Relaxed structures from a DFT study of interstitial H near the interface of amorphous HfO2 on amorphous Al2O3

They can include metastable forms and reference structures, such as a clean host or a free molecule. Learned potentials proposed many of the starting structures, and made any amorphous part.

A periodic cell (Al52HHf40O158, charge -1), relaxed in r2SCAN:
251
Lattice="11 0 0 0 11 0 0 0 23.3476" pbc="T T T"
Al 3.254 7.156 0.028
O 0.719 4.524 0.178
Hf 0.038 6.542 0.233
Hf 1.146 9.507 0.335
Hf 4.699 2.346 0.401
O 2.38 0.174 0.519
O 9.672 3.081 0.588
O 3.694 5.459 0.551
O 7.046 7.274 0.573
Hf 8.189 1.826 0.823
Hf 4.506 9.979 0.941
O 10.033 8.236 1.146
Hf 8.05 8.924 1.088
O 1.727 7.612 1.187
O 4.404 7.829 1.305
O 7.503 5.027 1.501
O 8.582 10.952 1.455
O 0.981 1.937 1.692
Hf 5.379 5.842 1.783
O 6.295 9.819 1.809
O 5.098 3.787 1.933
O 4.386 1.207 1.992
O 10.214 5.687 2.044
Hf 0.085 3.784 2.123
O 0.868 9.839 2.367
O 7.088 1.763 2.636
O 3.441 9.945 2.628
Hf 2.352 0.73 2.735
O 1.674 4.391 3.036
Hf 2.905 8.001 3.054
Hf 10.68 8.267 3.124
O 8.43 9.015 3.165
Hf 8.427 5.265 3.251
O 3.93 6.298 3.321
Hf 7.377 10.873 3.363
O 9.536 3.493 3.513
O 6.612 6.464 3.453
Hf 5.275 2.638 3.629
O 1.213 7.14 3.72
O 3.478 1.821 4.137
O 9.407 6.945 4.191
O 7.08 3.982 4.31
O 1.257 0.849 4.434
O 8.957 0.549 4.476
O 4.491 4.22 4.596
Hf 2.594 5.178 4.577
Hf 7.455 7.915 4.728
O 6.355 9.751 4.737
O 3.2 8.559 4.942
Hf 8.38 2.516 5.011
O 10.768 9.126 4.954
O 6.43 1.576 5.147
Hf 10.76 0.081 5.455
O 1.899 3.521 5.562
Hf 5.702 5.539 5.621
O 7.722 6.059 5.776
O 5.726 7.57 5.825
Hf 4.63 9.276 6.014
O 4.163 0.258 6.083
Hf 2.61 1.626 6.073
O 10.046 5.085 6.128
O 1.318 6.049 6.055
Hf 10.517 7.175 6.081
O 10.283 2.071 6.159
O 8.567 8.606 6.218
O 3.806 5.856 6.468
O 1.408 0.011 6.816
O 8.1 3.172 6.88
O 4.324 2.811 6.994
Hf 0.632 4.129 7.001
Hf 5.643 1.241 7.161
O 0.911 8.202 7.316
O 9.898 10.615 7.394
O 7.721 0.817 7.489
O 6.26 4.99 7.51
Hf 8.409 5.104 7.474
Hf 7.917 9.831 7.58
Hf 2.548 6.94 7.654
O 5.874 10.111 7.685
O 1.593 2.422 7.828
O 3.697 8.684 7.837
O 9.582 6.925 7.855
Hf 9.421 1.793 8.051
Hf 0.646 9.932 8.349
O 10.063 3.796 8.407
O 1.492 5.325 8.406
Hf 4.862 4.025 8.604
O 3.866 0.782 8.667
O 5.993 2.356 8.91
O 4.108 5.898 9.288
O 10.988 0.809 9.355
O 8.395 9.244 9.373
Hf 4.286 9.922 9.409
O 8.37 5.47 9.532
Hf 2.213 1.652 9.599
O 3.172 3.511 9.69
O 2.122 10.33 9.738
O 2.215 7.303 9.935
Hf 9.433 7.321 9.859
O 10.986 8.683 9.917
O 8.844 2.169 9.97
O 5.801 8.442 10.01
Hf 2.165 5.227 10.296
O 5.861 10.937 10.422
Hf 9.572 4.032 10.502
O 0.766 3.777 10.554
O 5.62 3.987 10.785
Hf 5.608 1.894 10.863
Hf 4.544 7.122 10.856
O 10.539 6.037 10.991
Hf 7.253 9.595 11.068
O 3.727 1.492 11.242
O 3.644 8.944 11.223
Hf 10.192 0.82 11.267
Hf 1.523 8.88 11.342
O 8.378 7.851 11.489
O 1.284 1.432 11.569
O 8.254 0.263 11.767
O 8.258 4.421 12.039
O 3.221 5.927 11.999
O 6.146 6.49 12.026
O 10.149 2.66 12.099
Al 6.526 4.744 12.054
O 10.973 10.106 12.108
Al 0.853 3.154 12.22
Al 2.743 1.201 12.715
O 6.478 2.074 12.689
Al 10.751 6.256 12.754
O 1.122 7.431 12.813
Al 7.499 7.313 12.98
O 6.865 9.083 13.009
O 0.623 4.748 13.099
O 2.127 10.449 13.201
Al 8.134 1.326 13.327
O 2.231 2.892 13.342
O 9.084 6.319 13.552
Al 2.761 6.59 13.61
O 4.243 0.645 13.659
O 9.807 0.707 13.726
O 6.607 4.598 13.849
Al 0.326 10.657 13.876
Al 8.39 4.535 13.978
O 3.539 8.18 13.975
Al 5.631 1.545 14.188
Al 3.578 10.001 14.246
O 8.646 2.801 14.301
O 7.023 0.47 14.521
O 4.405 5.864 14.473
Al 1.535 4.066 14.673
Al 6.839 9.709 14.675
O 6.774 7.294 14.752
O 0.86 1.18 14.895
Al 10.218 2.097 14.95
O 1.98 5.817 15.046
Al 4.903 7.535 15.004
Al 5.428 4.623 15.141
O 10.816 9.625 15.218
O 5.174 9.472 15.261
O 5.255 2.816 15.371
O 10.853 3.788 15.36
O 8.204 9.193 15.681
O 8.45 5.186 15.804
O 3.045 10.754 15.769
O 2.446 3.155 15.948
Al 8.208 7.294 15.922
Al 2.202 1.311 16.028
O 9.983 7.081 16.213
O 9.66 1.222 16.398
Al 10.269 5.187 16.431
Al 9.322 10.42 16.399
Al 0.07 8.448 16.507
O 4.286 7.321 16.667
Al 2.356 6.276 16.779
O 5.905 4.906 16.886
Al 4.32 10.302 17.002
Al 5.555 2.37 17.126
O 1.648 7.934 17.139
O 5.341 0.694 17.231
O 7.283 2.84 17.325
O 0.777 5.531 17.291
Al 7.692 4.639 17.368
O 7.368 7.139 17.508
O 10.364 9.684 17.648
O 2.538 1.51 17.724
Al 8.541 1.683 17.658
Al 2.649 3.344 17.731
O 8.055 10.988 17.73
Al 5.608 7.583 17.805
O 3.245 5.157 17.858
O 9.632 4.413 17.957
O 5.516 9.307 17.972
O 2.959 10.083 18.229
O 4.456 3.127 18.348
Al 4.939 4.942 18.455
Al 2.116 8.658 18.691
Al 6.854 10.172 18.704
O 1.269 3.518 18.834
Al 0.317 5.019 18.953
O 7.647 5.089 19.127
O 5.357 6.568 19.186
Al 10.694 10.398 19.249
Al 2.639 0.535 19.27
O 9.02 2.172 19.279
Al 7.954 6.946 19.338
O 0.802 0.714 19.536
O 9.661 6.957 19.614
O 7.526 8.767 19.564
Al 8.947 3.965 19.739
O 0.699 9.028 19.698
O 1.149 6.337 19.869
O 3.092 7.928 19.927
O 6.617 0.237 20.128
Al 0.958 2.425 20.215
O 5.335 4.416 20.224
O 2.727 2.028 20.295
H 6.957 2.432 20.327
O 9.392 10.763 20.357
Al 8.12 1.21 20.508
Al 3.977 3.225 20.466
O 10.572 4.236 20.457
Al 0.005 7.586 20.47
O 3.73 10.652 20.576
Al 2.68 6.327 20.775
Al 5.657 6.029 21.021
O 2.95 4.55 21.125
O 7.226 6.913 21.129
Al 3.935 8.896 21.168
Al 5.222 0.323 21.293
Al 7.164 8.678 21.289
O 5.024 2.261 21.514
O 8.435 3.682 21.473
Al 6.628 3.406 21.626
O 4.274 6.947 21.727
O 5.589 9.336 21.672
O 0.412 2.413 21.934
Al 9.497 10.644 22.113
O 0.092 8.134 22.177
O 8.427 1.04 22.265
Al 10.125 3.849 22.283
O 6.253 5.023 22.446
O 1.892 6.358 22.406
O 8.353 9.318 22.438
O 9.444 5.665 22.726
O 3.058 8.96 22.781
Al 2.448 4.572 22.907
O 0.014 10.957 22.901
O 5.166 0.414 23.063
O 2.796 2.818 23.232
Al 7.715 5.774 23.174
Al 1.315 1.584 23.281
O 6.661 2.683 23.313

A periodic cell (Al52HHf40O158, charge -1), relaxed in r2SCAN:
251
Lattice="11 0 0 0 11 0 0 0 23.3476" pbc="T T T"
Al 3.348 7.171 0.03
O 0.79 4.537 0.166
Hf 0.083 6.567 0.202
Hf 4.723 2.256 0.433
Hf 1.232 9.492 0.403
O 3.78 5.458 0.545
O 7.265 7.355 0.508
O 9.714 3.178 0.597
O 2.432 0.163 0.653
Hf 8.268 1.869 0.774
Hf 8.172 9.009 1.046
Hf 4.548 9.994 1.012
O 10.18 8.321 1.117
O 1.791 7.584 1.183
O 4.466 7.828 1.346
O 8.693 0.032 1.468
O 7.485 5.049 1.557
O 1 1.949 1.717
O 6.399 9.883 1.732
Hf 5.343 5.784 1.89
O 5.092 3.761 1.979
O 10.238 5.732 2.031
O 4.48 1.159 2.063
Hf 0.118 3.81 2.165
O 0.97 9.794 2.432
O 7.143 1.787 2.648
O 3.514 9.946 2.726
Hf 2.392 0.729 2.801
O 1.708 4.411 3.053
Hf 2.913 8.016 3.089
Hf 10.699 8.239 3.142
O 8.486 9.023 3.142
Hf 8.439 5.277 3.304
Hf 7.433 10.901 3.342
O 3.928 6.296 3.354
O 9.583 3.523 3.54
O 6.62 6.475 3.493
Hf 5.314 2.629 3.68
O 1.232 7.12 3.726
O 3.494 1.85 4.169
O 9.416 6.946 4.21
O 7.121 3.99 4.331
O 8.986 0.553 4.499
O 1.278 0.855 4.474
O 4.53 4.236 4.63
Hf 2.607 5.189 4.626
Hf 7.463 7.946 4.722
O 6.364 9.763 4.681
Hf 8.41 2.518 5.039
O 3.192 8.53 4.989
O 10.794 9.121 4.957
O 6.464 1.588 5.186
Hf 10.781 0.073 5.484
O 1.916 3.53 5.595
Hf 5.707 5.568 5.67
O 7.727 6.08 5.803
O 5.756 7.61 5.854
Hf 4.636 9.298 6.017
O 4.186 0.277 6.084
Hf 2.632 1.638 6.133
O 10.04 5.089 6.144
O 1.305 6.059 6.067
Hf 10.503 7.186 6.109
O 10.292 2.076 6.182
O 8.585 8.628 6.209
O 3.802 5.913 6.452
O 1.418 0.014 6.851
O 8.104 3.171 6.905
O 4.343 2.817 7.042
Hf 0.629 4.14 7.022
Hf 5.661 1.245 7.21
O 0.897 8.215 7.331
O 9.905 10.617 7.405
O 7.737 0.821 7.537
O 6.252 4.984 7.54
Hf 8.404 5.105 7.494
Hf 7.922 9.835 7.588
Hf 2.539 6.973 7.657
O 5.885 10.12 7.677
O 3.693 8.71 7.835
O 1.578 2.432 7.854
O 9.564 6.935 7.871
Hf 9.439 1.796 8.08
O 10.062 3.81 8.425
O 1.492 5.346 8.41
Hf 0.633 9.942 8.385
O 3.821 0.777 8.647
Hf 4.898 3.987 8.688
O 5.992 2.305 8.99
O 4.13 5.872 9.317
O 10.973 0.81 9.386
O 8.392 9.251 9.38
Hf 4.255 9.934 9.427
O 8.358 5.476 9.546
Hf 2.199 1.654 9.628
O 3.169 3.504 9.705
O 2.105 10.343 9.768
O 2.258 7.32 9.924
Hf 9.421 7.333 9.875
O 10.992 8.662 9.927
O 8.866 2.184 9.999
O 5.778 8.45 9.998
Hf 2.185 5.23 10.291
O 5.817 10.93 10.428
Hf 9.577 4.058 10.519
O 0.772 3.798 10.557
O 5.609 3.943 10.832
Hf 4.513 7.145 10.859
Hf 5.617 1.86 10.998
O 10.511 6.044 11.011
Hf 7.223 9.601 11.06
O 3.632 8.968 11.246
Hf 10.138 0.872 11.311
O 3.715 1.472 11.27
Hf 1.508 8.908 11.374
O 8.36 7.861 11.494
O 1.265 1.458 11.595
O 8.175 0.308 11.763
O 8.236 4.412 12.038
O 3.192 5.939 12.004
O 6.123 6.493 11.998
O 10.159 2.719 12.136
Al 6.508 4.758 12.059
O 10.922 10.118 12.078
Al 0.864 3.19 12.227
Al 2.719 1.221 12.746
Al 10.728 6.271 12.77
O 1.088 7.447 12.826
O 6.364 2.007 12.854
Al 7.46 7.311 12.966
O 6.804 9.069 12.974
O 0.635 4.785 13.107
O 2.083 10.415 13.133
Al 8.029 1.304 13.376
O 2.238 2.93 13.352
O 9.053 6.328 13.558
Al 2.709 6.573 13.622
O 4.144 0.637 13.748
O 9.773 0.712 13.68
O 6.608 4.666 13.842
Al 0.303 10.655 13.835
Al 8.375 4.525 13.963
O 3.468 8.166 13.976
Al 3.486 9.969 14.221
O 8.6 2.791 14.306
Al 5.537 1.405 14.494
O 4.357 5.886 14.457
O 7.032 0.381 14.57
Al 1.519 4.056 14.685
O 6.728 7.313 14.735
Al 6.824 9.623 14.663
O 0.863 1.183 14.822
Al 10.2 2.1 14.896
Al 4.848 7.543 14.997
Al 5.41 4.677 15.107
O 1.948 5.8 15.087
O 5.124 9.453 15.216
O 10.827 9.611 15.178
O 5.2 2.942 15.344
O 10.819 3.79 15.326
O 8.264 9.113 15.56
O 8.428 5.192 15.79
O 2.88 10.626 15.76
Al 8.228 7.258 15.861
Al 2.166 1.262 16.031
O 2.364 3.13 15.996
O 10.009 7.045 16.19
O 9.685 1.206 16.332
Al 9.337 10.394 16.279
Al 10.25 5.151 16.435
Al 0.069 8.437 16.486
O 5.172 0.804 16.58
O 4.306 7.35 16.679
Al 2.268 6.224 16.825
O 5.877 4.923 16.876
Al 4.31 10.273 16.866
Al 5.484 2.429 17.07
O 1.633 7.898 17.154
O 7.235 2.806 17.305
Al 7.648 4.609 17.315
O 0.723 5.468 17.364
O 7.385 7.187 17.465
O 8.004 10.923 17.468
Al 8.499 1.604 17.562
O 10.354 9.693 17.594
O 2.514 1.482 17.741
Al 2.551 3.33 17.78
Al 5.641 7.653 17.775
O 9.581 4.316 17.921
O 3.21 5.14 17.894
O 5.576 9.404 17.873
O 3.037 10.055 18.209
O 4.442 3.121 18.38
Al 4.931 4.991 18.446
Al 6.956 10.182 18.621
Al 2.149 8.658 18.674
O 1.172 3.505 18.942
Al 0.153 5.01 19.037
O 7.624 5.101 19.047
O 9.059 1.991 19.155
O 5.358 6.628 19.155
Al 8.021 6.938 19.245
Al 10.682 10.372 19.208
Al 2.723 0.481 19.284
O 9.752 6.824 19.464
O 7.667 8.826 19.492
O 0.869 0.606 19.587
Al 8.805 3.772 19.584
O 0.679 8.973 19.627
O 6.557 0.536 19.669
O 1.139 6.222 19.961
O 3.065 7.937 19.969
Al 1.013 2.292 20.222
O 5.326 4.483 20.239
O 2.772 2 20.267
O 9.389 10.726 20.331
Al 3.983 3.229 20.404
Al 0.02 7.535 20.411
O 10.263 4.166 20.544
O 3.85 10.668 20.542
Al 8.079 1.244 20.587
O 7.755 3.046 20.829
Al 2.707 6.319 20.794
Al 5.745 6.124 20.968
O 7.323 6.973 21.004
O 2.982 4.534 21.147
Al 5.454 0.316 21.237
Al 7.328 8.726 21.231
Al 4.014 8.935 21.153
O 5.05 2.32 21.481
O 5.727 9.366 21.502
Al 6.372 3.514 21.683
O 4.351 6.98 21.724
H 6.974 0.586 21.84
O 0.566 2.443 21.951
O 0.065 8.046 22.116
Al 9.67 10.717 22.063
O 8.942 1.28 22.283
Al 10.406 3.85 22.366
O 6.394 5.125 22.411
O 1.974 6.367 22.437
O 8.474 9.427 22.411
O 9.478 5.532 22.708
O 3.146 8.981 22.804
O 0.224 10.932 22.823
Al 2.533 4.567 22.921
O 4.951 0.382 23.011
Al 1.398 1.552 23.325
O 6.665 2.707 23.323
O 2.854 2.809 23.291
Al 7.804 5.78 23.282

A periodic cell (Al52HHf40O158, charge -1), relaxed in r2SCAN:
251
Lattice="11 0 0 0 11 0 0 0 23.3476" pbc="T T T"
O 7.263 7.713 0.021
Al 3.306 7.145 0.054
O 0.732 4.523 0.153
Hf 0.025 6.573 0.23
H 7.363 10.933 0.153
Hf 4.729 2.252 0.427
Hf 1.212 9.46 0.361
O 9.635 3.086 0.52
O 2.437 0.132 0.638
O 3.7 5.432 0.585
Hf 8.233 1.654 0.764
Hf 8.11 9.325 0.955
O 10.143 8.376 1.1
Hf 4.546 9.94 1.053
O 1.778 7.57 1.191
O 4.505 7.798 1.299
O 7.351 5.483 1.472
O 0.999 1.945 1.683
O 8.934 0.069 1.819
O 5.106 3.745 1.928
O 6.33 9.892 1.922
O 4.423 1.177 2.049
O 10.139 5.668 1.974
Hf 5.195 5.788 1.973
Hf 0.038 3.773 2.116
O 0.994 9.784 2.427
O 7.061 1.733 2.599
Hf 2.382 0.737 2.773
O 3.505 9.938 2.765
O 1.587 4.44 3.059
Hf 10.495 8.46 3.139
Hf 8.387 5.341 3.199
Hf 2.685 8.099 3.175
O 8.369 9.019 3.157
O 3.719 6.379 3.346
O 9.51 3.55 3.489
Hf 7.401 10.932 3.475
Hf 5.303 2.625 3.637
O 6.481 6.452 3.596
O 0.967 7.271 3.784
O 3.484 1.874 4.155
O 9.326 6.965 4.153
O 7.087 4.004 4.268
O 1.271 0.871 4.453
O 4.513 4.298 4.516
O 8.952 0.63 4.603
Hf 2.577 5.138 4.608
Hf 7.41 7.94 4.75
O 6.383 9.791 4.859
Hf 8.403 2.601 5.033
O 10.674 9.247 4.983
O 6.456 1.598 5.14
O 3.095 8.523 5.079
Hf 10.769 0.168 5.512
O 1.878 3.505 5.572
Hf 5.696 5.57 5.651
O 7.702 6.093 5.818
O 5.685 7.595 5.881
O 1.317 6.048 6.044
Hf 10.528 7.185 6.024
O 4.169 0.279 6.066
Hf 2.626 1.648 6.112
O 10.031 5.093 6.096
Hf 4.593 9.293 6.056
O 10.319 2.165 6.215
O 8.56 8.585 6.238
O 3.794 5.814 6.503
O 1.412 0.046 6.852
O 8.082 3.203 6.899
O 4.331 2.837 6.96
Hf 0.6 4.131 7.005
Hf 5.641 1.258 7.172
O 0.897 8.228 7.284
O 9.878 10.655 7.418
O 7.698 0.844 7.514
O 6.262 5.014 7.544
Hf 8.407 5.144 7.486
Hf 2.529 6.963 7.642
Hf 7.893 9.851 7.551
O 5.844 10.137 7.706
O 1.602 2.459 7.843
O 9.632 6.913 7.842
O 3.677 8.705 7.871
Hf 9.392 1.821 8.079
O 10.046 3.832 8.421
O 1.476 5.351 8.401
Hf 0.625 9.944 8.357
O 3.836 0.812 8.645
Hf 4.837 4.057 8.594
O 5.962 2.38 8.906
O 4.088 5.922 9.294
O 8.361 9.236 9.336
O 10.978 0.845 9.362
Hf 4.266 9.96 9.427
O 8.355 5.514 9.54
Hf 2.188 1.675 9.608
O 3.164 3.531 9.702
O 2.102 10.356 9.745
Hf 9.422 7.344 9.84
O 2.198 7.332 9.932
O 10.972 8.702 9.906
O 8.828 2.203 9.982
O 5.774 8.476 10.011
Hf 2.154 5.255 10.29
O 5.846 10.972 10.414
O 0.765 3.798 10.548
Hf 9.572 4.071 10.505
O 5.603 4.013 10.771
Hf 5.582 1.925 10.864
Hf 4.518 7.153 10.856
O 10.531 6.064 10.99
Hf 7.235 9.614 11.046
O 3.705 1.496 11.241
O 3.624 8.973 11.234
Hf 10.175 0.856 11.28
Hf 1.509 8.9 11.343
O 8.373 7.886 11.482
O 1.266 1.46 11.585
O 8.233 0.283 11.748
O 8.237 4.446 12.023
Al 6.509 4.78 12.025
O 3.202 5.963 12.008
O 6.131 6.52 12.003
O 10.141 2.712 12.094
O 10.962 10.124 12.08
Al 0.849 3.185 12.217
Al 2.728 1.218 12.721
O 6.447 2.084 12.689
Al 10.74 6.283 12.755
O 1.109 7.457 12.827
Al 7.479 7.341 12.962
O 6.821 9.103 12.981
O 0.618 4.775 13.095
O 2.113 10.463 13.183
Al 8.105 1.345 13.305
O 2.222 2.913 13.352
O 9.065 6.34 13.537
Al 2.743 6.617 13.631
O 4.217 0.659 13.67
O 9.816 0.743 13.656
O 6.581 4.635 13.817
Al 0.326 10.671 13.845
Al 8.365 4.553 13.943
O 3.524 8.208 14.004
Al 5.608 1.552 14.204
O 8.62 2.819 14.276
Al 3.548 10.02 14.252
O 7.019 0.485 14.507
O 4.361 5.909 14.492
Al 6.831 9.725 14.646
Al 1.514 4.065 14.673
O 6.755 7.303 14.728
O 0.848 1.184 14.894
Al 10.201 2.103 14.909
Al 4.901 7.567 15.031
Al 5.397 4.659 15.098
O 1.937 5.818 15.062
O 10.824 9.599 15.147
O 5.208 2.875 15.318
O 10.827 3.788 15.339
O 5.181 9.508 15.274
O 8.227 9.171 15.581
O 8.419 5.203 15.769
O 3.008 10.733 15.778
Al 8.212 7.294 15.878
Al 2.191 1.302 16.042
O 2.393 3.168 15.985
O 9.996 7.064 16.17
O 9.586 1.174 16.291
Al 9.312 10.381 16.334
Al 10.238 5.168 16.419
Al 0.092 8.432 16.439
O 4.384 7.422 16.71
O 5.868 4.905 16.85
Al 2.232 6.216 16.803
Al 4.386 10.279 16.965
O 5.241 0.775 17.058
Al 5.479 2.435 17.076
O 1.653 7.9 17.118
O 7.229 2.823 17.296
Al 7.647 4.62 17.293
O 0.708 5.483 17.352
Al 8.453 1.595 17.546
O 7.411 7.223 17.498
O 10.397 9.677 17.562
O 2.479 1.52 17.749
O 8.027 10.897 17.658
Al 2.551 3.363 17.777
Al 5.678 7.681 17.847
O 9.578 4.364 17.902
O 3.206 5.18 17.863
O 5.618 9.409 18.07
O 3.021 10.045 18.198
O 4.409 3.162 18.36
Al 4.919 4.995 18.423
Al 2.177 8.623 18.661
Al 7.023 10.127 18.87
O 1.185 3.54 18.956
Al 0.145 5.046 19.04
O 7.612 5.11 19.016
O 9.11 2.081 19.072
Al 10.773 10.37 19.139
O 5.357 6.597 19.174
Al 2.741 0.481 19.254
Al 8.044 6.93 19.296
O 9.783 6.802 19.482
O 0.916 0.612 19.574
Al 8.811 3.841 19.556
O 0.709 8.96 19.61
O 7.679 8.728 19.7
O 1.16 6.234 19.947
O 3.09 7.906 19.955
O 6.76 0.42 20.136
Al 1.058 2.3 20.211
O 5.354 4.424 20.209
O 9.485 10.803 20.2
O 2.808 1.98 20.271
Al 4.018 3.207 20.397
Al 0.046 7.541 20.429
Al 8.314 1.312 20.492
O 10.25 4.215 20.538
O 3.829 10.616 20.537
O 7.817 3.056 20.82
Al 2.71 6.299 20.801
Al 5.705 6.043 20.957
O 7.343 6.786 21.04
O 3.01 4.515 21.143
Al 4.026 8.863 21.17
Al 5.332 0.246 21.284
O 5.102 2.24 21.441
Al 7.327 8.526 21.523
O 5.725 9.341 21.558
Al 6.422 3.463 21.701
O 4.338 6.944 21.727
O 0.544 2.45 21.916
Al 9.762 10.697 21.92
O 0.147 8.078 22.13
O 8.838 1.158 22.189
O 8.687 9.401 22.3
Al 10.347 3.86 22.356
O 6.305 5.07 22.425
O 1.948 6.33 22.434
O 9.429 5.589 22.696
O 3.118 8.945 22.793
O 0.251 10.968 22.784
Al 2.49 4.547 22.91
O 5.023 0.347 23.037
Al 7.698 5.997 23.084
Al 1.389 1.53 23.291
O 6.678 2.648 23.314
O 2.852 2.786 23.251
